Relaxed structures: Fm-3m NbC(100) on I4/mmm In(110)

9 cells of NbC(100) on 8 of In(110), with [01-1] along [1-10]; the film is strained by −0.5% and −1.5% in the plane and +0.4% along its normal. The learned potential PET-MAD placed the film on the substrate, for up to three pairs of terminations. DFT then relaxed up to 6 Å on each side of the interface, with the rest of the substrate held and the rest of the film rigid, and the same atoms of each slab alone.

The interface (54 C, 40 In and 54 Nb atoms), relaxed in r2SCAN+rVV10:
148
Lattice="6.583 6.6448 0 -6.7072 6.6448 0 0 0 38.4" pbc="T T F"
In -3.352 3.321 7.586
In -0.03 3.321 7.586
In -6.706 6.643 7.586
In -3.383 6.644 7.586
In -0.061 6.644 7.586
In 3.262 6.644 7.586
In -3.414 9.966 7.586
In -0.092 9.966 7.586
In -1.707 4.978 9.922
In 1.616 4.978 9.922
In -5.06 8.301 9.922
In -1.738 8.301 9.922
In 1.585 8.301 9.922
In 4.907 8.301 9.922
In -1.769 11.623 9.922
In 1.554 11.623 9.922
In 0 0 12.256
In -3.354 3.322 12.256
In -0.031 3.322 12.256
In 3.292 3.322 12.256
In -3.385 6.645 12.256
In -0.062 6.645 12.256
In 3.261 6.645 12.256
In -0.093 9.967 12.256
In -1.663 1.697 14.525
In -5.041 5.039 14.525
In 1.606 4.997 14.526
In -1.768 8.341 14.526
In 1.577 8.332 14.454
In 1.634 1.704 14.568
In -1.718 5.02 14.552
In 4.933 5.018 14.57
In -0.022 6.728 16.746
In -0.055 9.961 16.747
In 3.179 9.963 16.742
In 3.219 6.723 16.751
In -0.083 3.406 17.011
In 3.311 3.379 17.009
In -3.354 6.647 16.998
In 6.559 6.653 17.011
C -0.582 3.896 19.488
C 3.844 3.895 19.489
C -2.822 6.115 19.484
C 6.042 6.115 19.494
C 1.649 1.684 19.61
C 1.607 6.113 19.572
C -0.627 8.329 19.577
C 3.804 8.329 19.571
C 1.565 10.543 19.573
Nb -0.561 1.683 19.716
Nb -2.806 3.893 19.673
Nb 1.629 3.894 19.715
Nb -5.038 6.117 19.713
Nb -0.6 6.119 19.679
Nb 3.818 6.12 19.672
Nb -2.845 8.329 19.712
Nb 1.588 8.328 19.725
Nb -0.639 10.535 19.681
C -0.547 1.689 21.819
C -2.813 3.87 21.812
C 1.615 3.88 21.819
C -5.05 6.127 21.819
C -0.578 6.133 21.814
C 3.811 6.136 21.811
C -2.849 8.333 21.819
C 1.578 8.331 21.805
C -0.621 10.52 21.815
Nb -0.634 3.939 21.87
Nb 3.863 3.944 21.875
Nb -2.8 6.077 21.877
Nb 1.639 6.083 21.869
Nb 5.989 6.083 21.872
Nb -5.033 8.32 21.861
Nb -0.669 8.318 21.866
Nb 3.822 8.318 21.869
Nb 1.597 10.581 21.868
Nb -0.589 1.678 24.045
Nb -2.791 3.924 24.035
Nb 1.645 3.92 24.044
Nb -5.017 6.095 24.045
Nb -0.633 6.096 24.035
Nb 3.837 6.092 24.035
Nb -2.83 8.322 24.046
Nb 1.602 8.323 24.045
Nb -0.676 10.566 24.037
C 1.642 1.685 24.099
C -0.569 3.884 24.098
C 3.836 3.88 24.103
C -2.828 6.127 24.105
C 1.599 6.123 24.104
C 6.059 6.126 24.1
C -0.612 8.332 24.102
C 3.798 8.331 24.105
C 1.557 10.528 24.103
C -0.563 1.683 26.323
Nb 1.652 1.683 26.323
C -2.799 3.898 26.323
Nb -0.584 3.898 26.323
C 1.631 3.898 26.323
Nb 3.846 3.898 26.323
C -5.035 6.113 26.323
Nb -2.82 6.113 26.323
C -0.605 6.113 26.323
Nb 1.61 6.113 26.323
C 3.825 6.113 26.323
Nb 6.041 6.113 26.323
C -2.84 8.328 26.323
Nb -0.625 8.328 26.323
C 1.59 8.328 26.323
Nb 3.805 8.328 26.323
C -0.646 10.543 26.323
Nb 1.569 10.543 26.323
Nb -0.565 1.683 28.523
Nb -2.801 3.898 28.523
Nb 1.629 3.898 28.523
Nb -5.037 6.113 28.523
Nb -0.607 6.113 28.523
Nb 3.823 6.113 28.523
Nb -2.842 8.328 28.523
Nb 1.588 8.328 28.523
Nb -0.648 10.543 28.523
C 1.65 1.683 28.577
C -0.586 3.898 28.577
C 3.844 3.898 28.577
C -2.822 6.113 28.577
C 1.608 6.113 28.577
C 6.039 6.113 28.577
C -0.627 8.328 28.577
C 3.803 8.328 28.577
C 1.567 10.543 28.577
Nb 1.651 1.686 30.651
Nb -0.585 3.901 30.651
Nb 3.845 3.901 30.651
Nb -2.82 6.115 30.651
Nb 1.61 6.115 30.651
Nb 6.04 6.115 30.651
Nb -0.626 8.331 30.651
Nb 3.804 8.331 30.651
Nb 1.568 10.545 30.651
C -0.563 1.684 30.877
C -2.799 3.899 30.877
C 1.632 3.899 30.877
C -5.034 6.114 30.877
C -0.604 6.114 30.877
C 3.826 6.114 30.877
C -2.84 8.329 30.877
C 1.59 8.329 30.877
C -0.646 10.544 30.877

The strained slab of Fm-3m NbC(100) alone (54 C and 54 Nb atoms), relaxed in r2SCAN+rVV10:
108
Lattice="6.583 6.6448 0 -6.7072 6.6448 0 0 0 25.6" pbc="T T F"
C 1.659 1.679 7.157
C -0.576 3.894 7.155
C 3.853 3.894 7.156
C -2.813 6.108 7.154
C 1.618 6.108 7.158
C 6.049 6.108 7.154
C -0.617 8.324 7.154
C 3.811 8.324 7.154
C 1.577 10.539 7.16
Nb -0.555 1.679 7.356
Nb -2.792 3.894 7.356
Nb 1.639 3.894 7.357
Nb -5.027 6.108 7.357
Nb -0.597 6.108 7.356
Nb 3.832 6.109 7.356
Nb -2.834 8.324 7.356
Nb 1.597 8.324 7.356
Nb -0.638 10.539 7.356
C -0.551 1.68 9.423
C -2.797 3.894 9.424
C 1.639 3.895 9.425
C -5.027 6.106 9.425
C -0.593 6.106 9.424
C 3.828 6.106 9.424
C -2.838 8.325 9.423
C 1.597 8.325 9.424
C -0.634 10.539 9.424
Nb 1.659 1.676 9.519
Nb -0.583 3.892 9.52
Nb -2.805 6.112 9.52
Nb 1.617 6.112 9.519
Nb 6.042 6.112 9.52
Nb -0.624 8.321 9.52
Nb 3.819 8.321 9.52
Nb -2.847 10.537 9.519
Nb 1.576 10.538 9.519
Nb -0.561 1.675 11.656
C 1.659 1.682 11.724
Nb -2.788 3.891 11.657
C -0.573 3.894 11.725
Nb 1.637 3.894 11.658
C 3.848 3.894 11.725
Nb -5.026 6.114 11.658
C -2.816 6.105 11.725
Nb -0.601 6.111 11.656
C 1.619 6.107 11.724
Nb 3.839 6.111 11.657
Nb -2.828 8.321 11.656
C -0.614 8.324 11.725
Nb 1.596 8.324 11.658
C 3.807 8.324 11.725
Nb -0.645 10.535 11.657
C 1.576 10.541 11.724
C -0.654 12.75 11.725
C -0.556 1.679 13.935
Nb 1.659 1.678 13.935
C -2.791 3.893 13.935
Nb -0.576 3.893 13.935
C 1.639 3.893 13.935
Nb 3.854 3.893 13.935
C -5.027 6.108 13.935
Nb -2.812 6.108 13.935
C -0.597 6.108 13.935
Nb 1.618 6.108 13.935
C 3.833 6.108 13.935
Nb 6.048 6.108 13.935
C -2.833 8.323 13.935
Nb -0.618 8.323 13.935
C 1.597 8.323 13.935
Nb 3.812 8.323 13.935
C -0.638 10.538 13.935
Nb 1.577 10.538 13.935
Nb -0.558 1.679 16.135
Nb -2.793 3.894 16.135
Nb 1.637 3.894 16.135
Nb -5.029 6.109 16.135
Nb -0.599 6.109 16.135
Nb 3.831 6.109 16.135
Nb -2.835 8.324 16.135
Nb 1.595 8.324 16.135
Nb -0.64 10.539 16.135
C 1.658 1.679 16.189
C -0.578 3.894 16.189
C 3.852 3.894 16.189
C -2.814 6.109 16.189
C 1.616 6.109 16.189
C 6.046 6.109 16.189
C -0.62 8.324 16.189
C 3.811 8.324 16.189
C 1.575 10.539 16.189
Nb 1.659 1.681 18.264
Nb -0.577 3.896 18.264
Nb 3.853 3.896 18.264
Nb -2.813 6.111 18.264
Nb 1.617 6.111 18.264
Nb 6.047 6.111 18.264
Nb -0.618 8.326 18.264
Nb 3.812 8.326 18.264
Nb 1.576 10.541 18.264
C -0.555 1.679 18.489
C -2.791 3.894 18.489
C 1.639 3.894 18.489
C -5.027 6.109 18.489
C -0.597 6.109 18.489
C 3.834 6.109 18.489
C -2.832 8.324 18.489
C 1.598 8.324 18.489
C -0.638 10.539 18.489
